Relaxed structures from a DFT study of the reaction SiH2I2* → SiHI2* + H* on Si-terminated tetragonal MoSi2(112) precovered with 12.1 O per nm²

They can include metastable forms and reference structures, such as a clean host or a free molecule. Learned potentials proposed many of the starting structures, and made any amorphous part.

A slab (Mo24O15Si60), relaxed in rev-vdW-DF2 with the first 48 atoms held:
99
Lattice="12.8556 0 0 -3.222 9.6417 0 0 0 27.5" pbc="T T F"
Si 3.178 3.18 6
Si 9.606 3.18 6
Si -0.039 6.394 6
Si 6.389 6.394 6
Si 3.172 9.608 6
Si 9.6 9.608 6
Si 5.609 2.397 6.673
Si 12.036 2.397 6.673
Si 2.392 5.611 6.673
Si 8.82 5.611 6.673
Si -0.825 8.825 6.673
Si 5.603 8.825 6.673
Mo 1.581 1.583 7.321
Mo 8.009 1.583 7.321
Mo 4.793 4.797 7.321
Mo 11.22 4.797 7.321
Mo 1.576 8.011 7.321
Mo 8.004 8.011 7.321
Si 3.982 0.769 7.968
Si 10.41 0.769 7.968
Si 0.765 3.983 7.968
Si 7.193 3.983 7.968
Si 3.977 7.197 7.968
Si 10.404 7.197 7.968
Si 3.196 3.199 8.641
Si 9.624 3.199 8.641
Si -0.02 6.413 8.641
Si 6.407 6.413 8.641
Si 3.191 9.627 8.641
Si 9.619 9.627 8.641
Mo 5.597 2.385 9.289
Mo 12.024 2.385 9.289
Mo 2.38 5.599 9.289
Mo 8.808 5.599 9.289
Mo -0.836 8.813 9.289
Mo 5.591 8.813 9.289
Si 1.57 1.571 9.937
Si 7.997 1.571 9.937
Si 4.781 4.785 9.937
Si 11.209 4.785 9.937
Si 1.564 7.999 9.937
Si 7.992 7.999 9.937
Si 4 0.787 10.609
Si 10.428 0.787 10.609
Si 0.784 4.001 10.609
Si 7.212 4.001 10.609
Si 3.995 7.215 10.609
Si 10.423 7.215 10.609
Mo 3.199 3.193 11.188
Mo 9.613 3.188 11.213
Mo -0.023 6.422 11.194
Mo 6.39 6.415 11.19
Mo 3.188 9.621 11.244
Mo 9.614 9.622 11.223
Si 5.571 8.805 11.946
Si 5.588 2.43 12.001
Si 12.011 2.376 12.025
Si 2.42 5.558 11.985
Si 8.779 5.616 11.997
Si -0.819 8.804 12.118
Si 1.687 1.676 12.524
Si -1.538 4.866 12.494
Si 4.866 4.909 12.53
Si 8.093 8.046 12.528
Si 1.634 8.085 12.527
Si 8.086 1.642 12.553
Mo 0.821 3.982 13.108
Mo 7.193 4.024 13.112
Mo 10.409 7.183 13.13
Mo 10.408 0.725 13.212
Mo 4.051 0.806 13.203
Mo 3.938 7.247 13.214
Si 6.149 0.554 14.429
Si 5.737 8.718 14.441
Si 10.071 2.711 14.597
Si 2.207 5.809 14.554
Si -2.853 9.064 14.552
O 12.249 0.787 14.669
O 9.077 4.036 14.728
O 0.5 5.521 14.698
O 4.03 8.971 14.787
Si -0.037 2.446 14.941
O 3.952 2.643 14.851
O 5.648 7.064 14.881
Si 5.606 3.202 14.974
Si 2.408 3.35 15.043
Si 6.595 5.624 15.018
Si 9.475 5.743 15.02
Si -0.874 6.499 15.004
Si -0.22 9.109 14.956
O 6.33 1.772 15.55
O 11.37 2.997 15.586
O -1.684 9.544 15.618
O 8.018 6.133 15.746
O 0.079 7.694 15.745
O 2.788 4.811 15.766
O 1.275 2.531 15.987
O 5.761 4.52 16
O 10.837 5.787 16.021
